Relaxed point defects in CuSi2AlP4 (I-4)

Each is one defect in a periodic cell, named by the atoms that it adds and removes. Nearby atoms may have rearranged, and its site needn't be the most stable one. Unless it was free, the lattice is the bulk crystal's, which may come from another functional.

One P vacancy (Al6Cu6P23Si12, charge -3), loosely relaxed in r2SCAN:
47
Lattice="2.6596 -7.9788 -5.2198 2.6596 7.9788 -5.2198 7.9788 -2.6596 5.2198" pbc="T T T"
Si 5.298 -2.765 -7.82
Al 7.992 -0.015 -7.824
P 9.386 -1.4 -6.486
P 4.09 -1.341 -6.469
P 6.598 1.378 -6.482
P 4.066 3.997 -6.502
P 6.615 -3.924 -6.402
Si 5.328 -5.321 -5.19
Cu 2.674 -2.63 -5.215
Si 5.345 0.018 -5.161
Cu 2.712 2.703 -5.163
Cu 8.017 -2.652 -5.103
P 9.341 -4.158 -3.987
P 11.994 -1.319 -3.968
P 9.344 1.272 -4.02
P 6.662 4.074 -3.997
P 6.701 -6.555 -3.906
P 3.973 -4.019 -3.93
P 6.758 -1.176 -3.882
P 4.035 1.349 -3.884
P 3.941 6.568 -3.934
Si 2.652 -5.319 -2.625
Si 8.025 -5.202 -2.613
Al 10.56 -2.733 -2.63
Al 5.375 -2.596 -2.591
Si 2.693 0.065 -2.596
Si 7.998 5.261 -2.631
Si 8.027 0.221 -2.509
Al 5.464 2.692 -2.459
P 9.272 -6.59 -1.28
P 9.312 -1.241 -1.257
P 8.923 3.684 -1.288
P 6.718 -3.977 -1.216
P 4.015 -1.174 -1.24
P 1.34 1.244 -1.212
Si 7.226 1.879 -0.945
Si 8.028 -7.988 -0.036
Cu 5.324 -5.302 -0.007
Si 2.69 -2.592 -0.018
Si 8.021 -2.577 0.009
Cu 5.488 0.189 0.037
Cu 10.491 5.122 -0.044
P 9.33 1.456 1.242
P 9.363 -3.889 1.285
P 6.657 -1.345 1.303
Al 7.943 -5.286 2.601
Al 8.087 0.084 2.593

One P vacancy (Al6Cu6P23Si12, charge +1), loosely relaxed in r2SCAN:
47
Lattice="2.6596 -7.9788 -5.2198 2.6596 7.9788 -5.2198 7.9788 -2.6596 5.2198" pbc="T T T"
Si 5.273 -2.657 -7.922
P 6.554 -3.932 -6.497
P 4.049 -1.369 -6.488
P 9.372 -1.344 -6.497
P 6.607 1.389 -6.494
P 4.059 3.942 -6.469
Cu 7.971 -2.662 -5.275
Si 5.299 -5.303 -5.226
Si 5.332 0.024 -5.238
Cu 2.7 2.668 -5.16
Si 5.336 5.279 -5.189
P 6.684 -6.554 -3.974
P 3.947 -4.029 -3.967
P 9.231 -4.014 -3.967
P 6.688 -1.292 -3.981
P 12.012 -1.267 -3.982
P 3.963 6.589 -3.984
P 4.05 1.308 -3.859
P 9.288 1.288 -3.946
P 6.718 4.009 -3.908
Si 8.09 -0.132 -2.72
Al 5.316 -7.971 -2.627
Si 2.662 -5.308 -2.624
Si 7.978 -5.292 -2.615
Al 5.334 -2.691 -2.612
Al 10.666 -2.665 -2.642
Si 2.673 0.01 -2.61
Al 10.649 2.678 -2.574
Al 5.471 2.636 -2.402
P 9.256 -6.59 -1.276
P 3.946 -1.316 -1.279
P 1.385 1.291 -1.272
P 9.202 4.017 -1.252
P 6.715 -4.025 -1.246
P 9.288 -1.271 -1.214
Si 7.742 2.626 -0.205
Si 7.996 -7.965 -0.018
Cu 5.335 -5.32 0.004
Cu 10.639 -5.308 -0.015
Si 8 -2.664 0.007
Cu 5.174 -0.104 0.131
P 9.242 1.406 1.158
P 9.362 -3.935 1.268
P 6.645 -1.365 1.252
Si 5.335 -2.641 2.597
Al 7.995 0.026 2.6
Cu 7.98 -2.671 5.199

One P vacancy (Al6Cu6P23Si12, charge -1), loosely relaxed in r2SCAN:
47
Lattice="2.6596 -7.9788 -5.2198 2.6596 7.9788 -5.2198 7.9788 -2.6596 5.2198" pbc="T T T"
Si 5.319 -2.709 -7.883
P 6.67 -4.07 -6.574
P 4.039 -1.361 -6.52
P 9.387 -1.372 -6.495
P 6.587 1.368 -6.496
P 4.058 3.932 -6.486
Si 5.337 -5.287 -5.259
Cu 7.963 -2.699 -5.304
Si 5.299 -0.02 -5.231
Cu 2.684 2.649 -5.177
Si 5.346 5.235 -5.161
P 6.691 -1.321 -4.064
P 6.681 -6.533 -3.952
P 3.96 -4.029 -3.989
P 12.023 -1.285 -3.974
P 9.288 1.27 -3.979
P 3.977 6.573 -3.972
P 9.243 -3.935 -3.89
P 6.736 3.956 -3.87
P 4.081 1.307 -3.85
Al 5.347 -2.652 -2.66
Si 7.729 0.18 -2.714
Al 5.33 -7.984 -2.609
Si 2.675 -5.312 -2.639
Si 7.986 -5.254 -2.603
Al 10.598 -2.562 -2.565
Si 2.676 0.016 -2.624
Al 10.622 2.668 -2.602
Al 5.883 2.253 -2.288
P 9.251 -6.592 -1.276
P 6.702 -3.991 -1.257
P 3.933 -1.342 -1.282
P 9.146 -1.137 -1.286
P 1.39 1.293 -1.271
P 9.213 4.01 -1.243
Si 7.684 2.697 -0.113
Si 7.997 -7.974 -0.006
Cu 5.339 -5.317 -0.032
Cu 10.631 -5.294 -0.018
Si 7.995 -2.597 -0.03
Cu 0.015 -0.024 -0.021
Cu 5.122 -0.127 0.159
P 9.338 -3.902 1.247
P 9.259 1.436 1.163
P 6.639 -1.358 1.266
Si 5.35 -2.661 2.602
Al 8.012 0.048 2.593

One P vacancy (Al6Cu6P23Si12, charge -2, atomic moments summing to 0.4 μB), loosely relaxed in r2SCAN:
47
Lattice="2.6596 -7.9788 -5.2198 2.6596 7.9788 -5.2198 7.9788 -2.6596 5.2198" pbc="T T T"
Si 5.322 -2.708 -7.859
P 6.662 -4.069 -6.581
P 4.034 -1.351 -6.522
P 9.385 -1.37 -6.505
P 6.576 1.369 -6.486
P 4.047 3.928 -6.481
Si 5.34 -5.273 -5.258
Cu 7.954 -2.694 -5.299
Si 5.283 -0.015 -5.217
Cu 2.687 2.627 -5.169
Si 5.354 5.205 -5.132
P 6.678 -6.554 -3.966
P 3.95 -4.024 -3.981
P 6.686 -1.313 -4.048
P 12.022 -1.286 -3.976
P 9.298 1.262 -3.981
P 3.983 6.568 -3.961
P 9.256 -3.951 -3.919
P 4.077 1.299 -3.834
P 6.695 3.9 -3.797
Si 7.731 0.19 -2.683
Al 5.327 -7.972 -2.608
Si 2.667 -5.313 -2.629
Si 7.98 -5.262 -2.628
Al 5.329 -2.637 -2.641
Al 10.587 -2.568 -2.571
Si 2.678 0.003 -2.621
Al 10.616 2.674 -2.6
Al 5.878 2.016 -2.064
P 9.254 -6.595 -1.297
P 6.699 -3.997 -1.263
P 9.145 -1.148 -1.288
P 1.395 1.312 -1.286
P 9.249 4.064 -1.254
P 3.914 -1.344 -1.243
Cu 5.238 0.065 -0.066
Si 7.749 2.694 -0.146
Si 8.001 -7.973 -0.018
Cu 5.327 -5.307 -0.012
Cu 10.622 -5.293 -0.023
Si 7.977 -2.589 -0.031
Cu 0.044 -0.003 -0.011
P 9.325 -3.901 1.246
P 6.592 -1.307 1.191
P 9.276 1.446 1.162
Si 5.343 -2.651 2.566
Al 8.002 0.039 2.554

One P vacancy (Al6Cu6P23Si12, charge -4, atomic moments summing to 0.4 μB), loosely relaxed in r2SCAN:
47
Lattice="2.6596 -7.9788 -5.2198 2.6596 7.9788 -5.2198 7.9788 -2.6596 5.2198" pbc="T T T"
Si 5.32 -2.772 -7.837
Si 5.304 2.668 -7.821
P 4.105 -1.36 -6.489
P 9.419 -1.385 -6.472
P 6.602 1.382 -6.464
P 4.047 4.008 -6.488
P 6.658 -3.923 -6.429
Si 5.373 -5.31 -5.203
Cu 2.694 -2.63 -5.213
Si 5.339 -0.001 -5.176
Cu 2.68 2.714 -5.184
Cu 7.976 2.68 -5.19
Cu 8.051 -2.673 -5.145
P 9.351 -4.144 -3.958
P 9.325 1.274 -3.96
P 6.71 -6.548 -3.886
P 3.983 -4.034 -3.928
P 12.005 -1.305 -3.948
P 6.749 -1.249 -3.95
P 3.997 1.33 -3.948
P 6.701 4.122 -3.947
P 3.953 6.595 -3.925
Al 5.352 -7.986 -2.583
Si 8.038 -5.175 -2.598
Al 10.566 -2.738 -2.613
Al 5.358 -2.603 -2.585
Si 2.689 0.068 -2.599
Si 7.968 0.101 -2.544
Al 5.425 2.674 -2.542
P 9.276 -6.582 -1.265
P 9.304 -1.257 -1.266
P 6.696 -3.977 -1.196
P 3.976 -1.205 -1.238
P 1.38 1.292 -1.215
P 9.086 3.88 -1.221
Si 6.903 1.499 -1.086
Si 8.021 -7.964 0
Si 2.688 -2.601 0.006
Si 8.009 -2.569 0.02
Cu 5.387 0.105 0.019
Cu 10.582 5.238 -0.039
P 9.344 1.492 1.23
P 9.372 -3.888 1.272
P 6.65 -1.299 1.289
Al 7.921 -5.212 2.642
Si 5.455 -2.678 2.642
Al 8.104 0.115 2.58

One Cu vacancy (Al6Cu5P24Si12, charge -1), loosely relaxed in r2SCAN:
47
Lattice="2.6596 -7.9788 -5.2198 2.6596 7.9788 -5.2198 7.9788 -2.6596 5.2198" pbc="T T T"
Si 5.343 -2.658 -7.858
Al 7.949 -0.025 -7.857
Si 5.287 2.655 -7.859
P 6.589 -3.957 -6.485
P 4.054 -1.374 -6.495
P 9.359 -1.364 -6.495
P 6.583 1.372 -6.498
P 4.047 3.952 -6.483
Si 5.308 -5.339 -5.24
Cu 7.981 -2.665 -5.23
Si 5.321 0 -5.225
Si 10.636 0.001 -5.204
Si 5.314 5.321 -5.2
P 6.677 -6.602 -3.965
P 3.959 -4.051 -3.962
P 9.28 -4.049 -3.959
P 6.685 -1.279 -3.964
P 12.032 -1.287 -4.02
P 3.958 1.272 -3.956
P 6.69 4.036 -3.957
P 3.916 6.604 -4.012
P 9.267 1.293 -3.948
Si 7.979 -5.326 -2.622
Al 5.32 -2.668 -2.608
Al 10.668 -2.642 -2.639
Si 2.649 0.018 -2.595
Si 7.977 0.004 -2.616
Al 5.326 2.655 -2.603
Al 10.616 2.69 -2.567
Si 7.99 5.292 -2.588
P 9.246 -6.614 -1.264
P 6.716 -4.033 -1.264
P 3.932 -1.301 -1.267
P 9.256 -1.297 -1.275
P 6.711 1.282 -1.254
P 1.361 1.23 -1.208
P 9.275 4.076 -1.195
Cu 5.311 -5.323 -0.012
Cu 10.642 -5.321 -0.012
Si 7.991 -2.664 0.008
Cu 5.318 -0.014 -0.003
Cu 10.637 -0.006 -0.006
Si 7.997 2.662 -0.003
P 9.352 -3.943 1.266
P 6.617 -1.394 1.27
P 9.339 1.365 1.275
Al 7.997 -0.034 2.649

One Al vacancy (Al5Cu6P24Si12, charge -3), loosely relaxed in r2SCAN:
47
Lattice="2.6596 -7.9788 -5.2198 2.6596 7.9788 -5.2198 7.9788 -2.6596 5.2198" pbc="T T T"
Si 5.352 -2.695 -7.772
Al 7.962 0.009 -7.824
Si 5.31 2.668 -7.81
P 6.64 -4.032 -6.583
P 4.057 -1.358 -6.479
P 9.37 -1.373 -6.499
P 6.572 1.364 -6.46
P 4.052 3.965 -6.459
Si 5.346 -5.25 -5.28
Cu 7.943 -2.684 -5.26
Si 10.631 -0.004 -5.221
Cu 2.685 2.623 -5.191
Cu 7.959 2.689 -5.197
Si 5.385 5.3 -5.163
Si 5.255 0.036 -5.144
P 6.664 -6.583 -3.979
P 9.283 -4.06 -3.985
P 6.689 -1.276 -3.961
P 12.002 -1.277 -3.958
P 3.948 -4.05 -3.949
P 9.276 1.267 -3.948
P 6.601 3.981 -3.867
P 3.954 6.584 -3.948
P 4.052 1.358 -3.844
Si 2.703 0.054 -2.678
Si 7.97 -5.313 -2.639
Al 10.637 -2.687 -2.609
Al 5.309 -2.638 -2.603
Si 7.944 0.027 -2.558
Al 10.634 2.665 -2.591
P 6.666 1.368 -1.371
P 9.244 -6.612 -1.277
P 6.704 -4.027 -1.265
P 3.91 -1.276 -1.273
P 9.266 -1.301 -1.267
P 1.397 1.292 -1.271
P 9.231 4.034 -1.272
Si 7.958 2.588 -0.055
Cu 10.629 -5.315 -0.007
Si 7.984 -2.652 0.001
Cu 5.344 0.033 -0.048
P 9.332 -3.931 1.268
P 6.616 -1.367 1.252
P 9.357 1.396 1.264
Si 5.281 -2.694 2.531
Al 8.003 0 2.597
Cu 7.981 -2.667 5.207

One Al vacancy (Al5Cu6P24Si12, charge -2, atomic moments summing to 0.6 μB), loosely relaxed in r2SCAN:
47
Lattice="2.6596 -7.9788 -5.2198 2.6596 7.9788 -5.2198 7.9788 -2.6596 5.2198" pbc="T T T"
Si 5.344 -2.685 -7.783
Al 7.959 0.007 -7.821
Si 5.307 2.667 -7.816
P 6.621 -4.014 -6.56
P 4.039 -1.364 -6.485
P 9.371 -1.368 -6.5
P 6.574 1.372 -6.466
P 4.052 3.963 -6.46
Si 5.331 -5.253 -5.267
Cu 7.956 -2.685 -5.265
Si 5.261 0.027 -5.176
Cu 2.703 2.627 -5.182
Si 5.371 5.283 -5.148
P 6.656 -6.581 -3.97
P 9.273 -4.051 -3.977
P 6.68 -1.291 -3.979
P 12.004 -1.278 -3.963
P 9.282 1.279 -3.969
P 3.94 -4.043 -3.945
P 3.949 6.587 -3.947
P 4.078 1.343 -3.83
P 6.607 3.961 -3.847
Si 2.699 0.049 -2.667
Si 7.966 -5.314 -2.632
Al 10.64 -2.675 -2.615
Al 5.303 -2.642 -2.601
Si 7.96 0.017 -2.618
Al 10.638 2.667 -2.596
P 9.247 -6.606 -1.278
P 6.702 -4.022 -1.267
P 3.905 -1.292 -1.254
P 9.273 -1.286 -1.256
P 1.393 1.294 -1.27
P 6.672 1.308 -1.332
P 9.239 4.046 -1.281
Si 7.963 2.624 -0.054
Si 7.981 -7.982 -0.011
Cu 5.297 -5.279 0.017
Cu 10.626 -5.316 -0.003
Si 7.986 -2.651 -0.007
Cu 0.006 -0.006 -0.014
Cu 5.331 0.026 -0.03
P 6.625 -1.362 1.248
P 9.339 -3.928 1.267
P 9.36 1.387 1.254
Si 5.278 -2.685 2.527
Al 8.002 0.008 2.602

One Si vacancy (Al6Cu6P24Si11, charge -4), relaxed in r2SCAN:
47
Lattice="2.6596 -7.9788 -5.2198 2.6596 7.9788 -5.2198 7.9788 -2.6596 5.2198" pbc="T T T"
Si 5.329 -2.617 -7.833
Al 7.874 0.082 -7.737
P 6.636 -3.961 -6.548
P 4.048 -1.344 -6.492
P 9.319 -1.343 -6.534
P 6.501 1.422 -6.507
P 4.107 3.931 -6.526
Si 5.449 -0.001 -5.27
Si 5.183 5.321 -5.269
Si 5.317 -5.2 -5.172
Cu 2.701 -2.684 -5.224
Cu 7.986 -2.671 -5.229
Cu 13.236 -2.621 -5.238
Si 10.637 -0.11 -5.16
Cu 7.964 2.607 -5.209
Cu 2.677 2.696 -5.216
P 6.655 -6.596 -3.957
P 3.991 1.237 -3.994
P 6.667 4.087 -4.023
P 3.927 -4.132 -3.91
P 9.268 -4.059 -3.931
P 6.689 -1.322 -3.896
P 12.042 -1.174 -3.915
P 9.306 1.276 -3.928
P 3.936 6.659 -3.945
Al 5.261 -2.753 -2.665
Al 10.719 -2.586 -2.703
Al 5.345 2.662 -2.68
Si 7.962 -5.355 -2.599
Si 2.683 0.013 -2.61
Si 8.009 -0.011 -2.619
Si 7.926 5.32 -2.619
Al 10.697 2.608 -2.514
P 3.925 -1.315 -1.263
P 9.276 -1.3 -1.256
P 6.706 1.288 -1.276
P 9.229 4.029 -1.297
P 9.218 -6.637 -1.224
P 6.699 -4.055 -1.243
P 1.425 1.317 -1.244
Si 7.999 -2.679 -0.001
Cu 5.309 0 -0.002
Si 7.975 2.67 0
P 9.356 -3.948 1.271
P 6.619 -1.396 1.268
P 9.327 1.392 1.286
Al 7.973 0.002 2.659

One Si vacancy (Al6Cu6P24Si11, charge -3, atomic moments summing to 0.6 μB), loosely relaxed in r2SCAN:
47
Lattice="2.6596 -7.9788 -5.2198 2.6596 7.9788 -5.2198 7.9788 -2.6596 5.2198" pbc="T T T"
Si 5.325 -2.625 -7.848
Al 7.897 0.087 -7.786
P 6.61 -3.947 -6.532
P 4.048 -1.364 -6.489
P 9.321 -1.342 -6.529
P 6.533 1.43 -6.472
P 4.112 3.895 -6.517
Si 5.387 0.009 -5.252
Si 5.226 5.312 -5.264
Si 5.309 -5.212 -5.17
Cu 2.712 -2.704 -5.2
Cu 7.987 -2.669 -5.235
Cu 13.23 -2.605 -5.218
Si 10.65 -0.1 -5.179
Cu 7.984 2.639 -5.214
Cu 2.674 2.687 -5.221
P 6.675 -6.587 -3.968
P 3.967 1.256 -3.967
P 9.287 1.26 -3.951
P 6.668 4.072 -3.991
P 3.93 6.649 -3.969
P 3.908 -4.183 -3.868
P 9.276 -4.05 -3.945
P 6.685 -1.311 -3.935
P 12.04 -1.148 -3.875
Al 5.25 -2.741 -2.689
Al 10.708 -2.597 -2.696
Si 7.977 -5.345 -2.604
Si 2.667 0.005 -2.603
Si 7.988 -0.017 -2.62
Al 5.328 2.663 -2.644
Si 7.94 5.332 -2.627
Al 10.694 2.597 -2.548
P 6.708 -4.034 -1.266
P 3.928 -1.312 -1.269
P 9.266 -1.301 -1.262
P 6.711 1.29 -1.272
P 9.236 4.041 -1.284
P 9.232 -6.632 -1.231
P 1.419 1.314 -1.239
Si 7.996 -2.675 0.002
Cu 5.315 -0.003 -0.009
Si 7.981 2.669 0
P 9.357 -3.957 1.27
P 6.625 -1.385 1.266
P 9.334 1.385 1.27
Al 7.983 0 2.652

One interstitial P atom (Al6Cu6P25Si12, charge +1), relaxed in r2SCAN:
49
Lattice="2.6596 -7.9788 -5.2198 2.6596 7.9788 -5.2198 7.9788 -2.6596 5.2198" pbc="T T T"
Si 5.345 -2.623 -7.789
P 6.584 -3.948 -6.46
P 4.043 -1.365 -6.466
P 6.568 1.426 -6.496
P 9.264 -1.323 -6.382
P 4.049 3.974 -6.445
Si 5.319 -5.315 -5.192
Cu 2.673 -2.68 -5.221
Cu 7.914 -2.661 -5.17
Si 5.31 0.042 -5.233
Si 5.301 5.358 -5.161
P 9.261 1.498 -4.127
P 6.71 -6.588 -3.95
P 9.251 -4.061 -3.986
P 6.663 -1.214 -3.972
P 12.04 -1.197 -4.029
P 3.912 1.254 -3.963
P 3.988 -4.005 -3.93
P 6.621 4.037 -3.929
P 3.933 6.642 -3.931
Al 10.793 -2.773 -2.787
Si 7.989 0.221 -2.846
Al 5.31 -7.935 -2.589
Si 2.66 -5.277 -2.626
Si 7.984 -5.292 -2.594
Al 5.339 -2.584 -2.574
Si 2.652 -0.015 -2.569
Al 5.263 2.651 -2.6
Al 10.58 2.649 -2.533
Si 7.79 5.277 -2.458
P 9.563 -1.015 -1.865
P 9.265 -6.589 -1.276
P 6.77 -3.917 -1.282
P 6.691 1.263 -1.296
P 3.928 -1.279 -1.216
P 1.383 1.287 -1.247
P 9.18 4.026 -1.208
Cu 5.265 -5.149 -0.124
P 8.548 -0.857 -0.067
Si 7.96 -7.905 -0.017
Cu 5.335 -0.04 0.043
Cu 10.646 0.014 -0.04
Si 7.939 2.623 0.003
Si 7.851 -2.872 0.393
P 9.339 1.413 1.317
P 9.393 -4.071 1.393
P 6.433 -1.489 1.474
Al 7.944 -0.039 2.625
Cu 7.962 -2.662 5.197

One interstitial P atom (Al6Cu6P25Si12, charge +3), loosely relaxed in r2SCAN:
49
Lattice="2.6596 -7.9788 -5.2198 2.6596 7.9788 -5.2198 7.9788 -2.6596 5.2198" pbc="T T T"
Si 5.356 -2.606 -7.822
Al 7.945 -0.035 -7.778
P 6.615 -3.913 -6.483
P 4.072 -1.351 -6.473
P 6.599 1.399 -6.483
P 4.025 3.936 -6.5
P 9.343 -1.359 -6.442
Si 5.334 -5.293 -5.292
Cu 2.677 -2.656 -5.253
Cu 2.664 -7.962 -5.211
Cu 7.98 -2.659 -5.203
Si 5.345 0.018 -5.217
Si 10.611 -0.004 -5.168
Cu 2.682 2.661 -5.209
Si 5.269 5.27 -5.204
P 3.955 -4.086 -3.997
P 6.689 -1.278 -3.96
P 12.012 -1.271 -3.969
P 3.967 1.28 -3.962
P 6.689 4.04 -3.961
P 3.962 6.617 -3.975
P 6.658 -6.51 -3.87
P 9.287 -3.99 -3.938
P 9.243 1.31 -3.949
Al 5.32 -2.691 -2.679
Si 2.64 0.003 -2.68
Si 2.653 -5.326 -2.622
Al 10.687 -2.634 -2.586
Si 8.007 -0.046 -2.633
Al 5.278 2.692 -2.619
Si 7.901 5.323 -2.561
Si 7.986 -5.194 -2.517
P 3.816 -1.419 -1.38
P 9.291 -1.259 -1.26
P 6.781 1.351 -1.262
P 9.295 4.09 -1.287
P 9.207 -6.601 -1.218
P 6.652 -3.974 -1.225
P 1.437 1.236 -1.233
Si 8.019 -2.633 -0.067
Cu 5.118 -0.195 -0.148
Cu 5.307 -5.307 -0.001
Si 8.073 2.758 0.03
P 6.384 0.942 1.126
P 9.318 -3.934 1.216
P 6.69 -1.39 1.348
P 9.427 1.41 1.26
Al 7.977 -5.313 2.604
Al 8.133 0.06 2.742

One interstitial P atom (Al6Cu6P25Si12, charge -1), loosely relaxed in r2SCAN:
49
Lattice="2.6596 -7.9788 -5.2198 2.6596 7.9788 -5.2198 7.9788 -2.6596 5.2198" pbc="T T T"
Al 7.925 -0.002 -7.802
Si 5.286 2.626 -7.84
Si 5.459 -2.798 -7.714
P 9.371 -1.322 -6.497
P 6.536 1.359 -6.451
P 4.039 3.977 -6.533
P 6.715 -4.012 -6.352
P 4.102 -1.451 -6.434
Cu 7.811 -2.381 -5.288
Si 5.338 -5.362 -5.171
Cu 2.654 -2.671 -5.168
Cu 13.225 -2.734 -5.178
Si 5.282 -0.022 -5.169
Si 10.626 0.013 -5.174
Cu 7.927 2.657 -5.213
Si 5.282 5.338 -5.215
P 8.938 -3.809 -4.032
P 3.897 1.261 -3.989
P 9.227 1.273 -3.952
P 6.659 4.076 -3.976
P 6.669 -6.623 -3.903
P 3.95 -4.079 -3.936
P 11.952 -1.322 -3.934
P 6.597 -1.219 -3.877
P 3.909 6.551 -3.913
P 10.929 -5.539 -3.562
Al 10.67 -2.926 -2.687
Al 5.275 2.651 -2.666
Si 7.977 -5.287 -2.617
Al 5.286 -2.688 -2.562
Si 2.621 0.006 -2.585
Si 7.983 -0.007 -2.588
Al 10.585 2.673 -2.623
P 9.266 -1.388 -1.349
P 6.609 1.275 -1.348
P 9.172 4.085 -1.343
P 9.245 -6.608 -1.23
P 6.682 -4.038 -1.219
P 3.905 -1.287 -1.249
P 1.363 1.213 -1.151
Si 7.571 2.945 -0.258
Cu 10.707 -0.126 -0.221
Si 7.975 -2.639 0.001
Cu 5.285 0.021 -0.007
P 6.655 -1.291 1.243
P 9.321 -3.93 1.271
P 9.835 0.964 1.5
Si 5.315 -2.572 2.533
Al 8.049 0.02 2.691

One interstitial P atom (Al6Cu6P25Si12, charge -3), loosely relaxed in r2SCAN:
49
Lattice="2.6596 -7.9788 -5.2198 2.6596 7.9788 -5.2198 7.9788 -2.6596 5.2198" pbc="T T T"
Si 5.284 -2.744 -7.777
Al 7.811 -0.176 -7.767
P 9.451 -1.376 -6.551
P 6.583 1.355 -6.478
P 4.04 3.955 -6.465
P 6.604 -4.065 -6.43
P 4.099 -1.354 -6.425
Cu 8.04 -2.672 -5.317
Si 5.151 -5.317 -5.161
Cu 2.643 -2.576 -5.182
Si 5.334 0.029 -5.157
Cu 2.652 2.722 -5.15
Si 5.301 5.304 -5.187
P 6.732 -1.335 -4.065
P 9.358 1.253 -4.067
P 12.112 -1.183 -3.983
P 6.663 3.991 -3.955
P 3.934 -3.896 -3.93
P 3.915 1.262 -3.911
P 3.859 6.501 -3.947
P 9.503 -3.652 -3.829
P 6.112 -6.398 -3.569
Si 8.148 -0.148 -2.803
Si 8.211 -5.104 -2.714
Si 2.725 -5.242 -2.617
Al 5.389 -2.583 -2.558
Si 2.597 0.019 -2.57
Al 10.589 2.647 -2.579
Si 8.004 5.253 -2.637
Al 10.859 -2.481 -2.494
Al 5.353 2.536 -2.514
P 6.98 1.152 -1.556
P 9.334 -6.532 -1.298
P 6.783 -4.019 -1.301
P 1.274 1.291 -1.27
P 3.885 -1.285 -1.241
P 9.33 -1.267 -1.218
P 9.152 3.936 -1.227
Cu 5.677 -0.287 -0.389
Si 8.085 -7.932 -0.096
Cu 5.348 -5.304 -0.04
Si 8.031 -2.664 -0.016
Cu 10.575 5.253 -0.008
Si 7.715 2.639 0.122
P 5.506 1.764 0.609
P 6.65 -1.47 1.229
P 9.32 -3.933 1.3
P 9.275 1.423 1.266
Al 7.929 0.021 2.55

One interstitial P atom (Al6Cu6P25Si12, charge +2, atomic moments summing to 0.5 μB), loosely relaxed in r2SCAN:
49
Lattice="2.6596 -7.9788 -5.2198 2.6596 7.9788 -5.2198 7.9788 -2.6596 5.2198" pbc="T T T"
Si 5.394 -2.6 -7.809
Al 7.927 0.012 -7.775
P 4.088 -1.357 -6.467
P 9.373 -1.322 -6.483
P 6.58 1.402 -6.45
P 4.026 3.936 -6.47
P 6.619 -3.907 -6.441
Cu 2.687 -7.943 -5.216
Si 5.238 -5.207 -5.242
Cu 8.031 -2.64 -5.216
Si 5.337 0.016 -5.197
Cu 2.693 2.649 -5.188
Cu 7.982 2.661 -5.207
Si 5.284 5.271 -5.18
P 3.891 -3.982 -3.962
P 6.707 -1.285 -3.964
P 12.031 -1.259 -3.957
P 3.979 6.631 -3.966
P 9.317 -4.009 -3.948
P 3.949 1.249 -3.929
P 9.274 1.285 -3.95
P 6.671 3.995 -3.929
P 6.467 -6.358 -3.805
Si 2.656 -5.299 -2.603
Si 8.026 -5.262 -2.58
Al 5.349 -2.681 -2.643
Al 10.709 -2.652 -2.599
Si 8.062 -0.083 -2.644
Si 2.603 -0.001 -2.638
Al 5.252 2.644 -2.561
Al 10.642 2.656 -2.597
Si 7.906 5.303 -2.582
P 3.827 -1.404 -1.358
P 6.697 -4.035 -1.26
P 6.896 1.318 -1.253
P 9.301 4.098 -1.282
P 9.237 -6.595 -1.231
P 9.331 -1.296 -1.246
P 1.397 1.314 -1.245
Cu 4.517 0.308 -0.197
Si 8.078 -2.735 -0.095
Si 7.998 -7.969 0.029
Cu 10.641 -5.287 -0.04
Si 8.119 2.759 0.067
P 6.455 0.455 0.766
P 9.344 -3.972 1.24
P 9.473 1.434 1.283
P 6.868 -1.564 1.381
Al 8.089 0.133 2.671

One interstitial Al atom (Al7Cu6P24Si12, charge +3), relaxed in r2SCAN:
49
Lattice="2.6596 -7.9788 -5.2198 2.6596 7.9788 -5.2198 7.9788 -2.6596 5.2198" pbc="T T T"
Si 5.313 -2.649 -7.852
Al 7.8 0.024 -7.809
P 6.596 -3.941 -6.522
P 4.052 -1.367 -6.503
P 9.386 -1.36 -6.495
P 4.049 3.95 -6.474
P 6.555 1.408 -6.438
Si 5.268 -5.265 -5.303
Cu 2.689 -2.656 -5.235
Cu 7.94 -2.654 -5.235
Cu 13.291 -2.663 -5.212
Si 5.295 0.005 -5.209
Cu 2.663 2.662 -5.228
Si 10.632 0.014 -5.082
P 3.953 -4.046 -3.966
P 9.289 -3.997 -3.993
P 6.687 -1.261 -3.981
P 12.035 -1.281 -3.951
P 3.934 1.277 -3.968
P 6.672 4.006 -3.97
P 3.944 6.579 -3.986
P 6.614 -6.509 -3.925
P 9.243 1.305 -3.923
Al 7.978 -7.984 -2.734
Si 2.653 -5.301 -2.603
Si 7.952 -5.161 -2.622
Al 5.32 -2.632 -2.633
Al 10.656 -2.647 -2.604
Si 2.683 -0.015 -2.634
Si 7.955 -0.001 -2.606
Al 5.306 2.625 -2.61
Al 10.648 2.652 -2.585
Si 7.999 5.164 -2.603
P 9.223 -6.606 -1.283
P 3.939 -1.293 -1.251
P 9.273 -1.261 -1.283
P 6.667 -3.996 -1.238
P 1.405 1.229 -1.24
P 6.689 1.276 -1.237
P 9.273 3.995 -1.216
Si 8.071 -2.691 -0.081
Cu 5.326 -5.32 0
Si 2.67 -2.669 -0.003
Si 7.968 2.638 0.011
Cu 5.308 -0.008 0.052
P 9.363 1.388 1.237
P 9.344 -3.962 1.253
P 6.686 -1.477 1.3
Al 8.146 -0.024 2.621
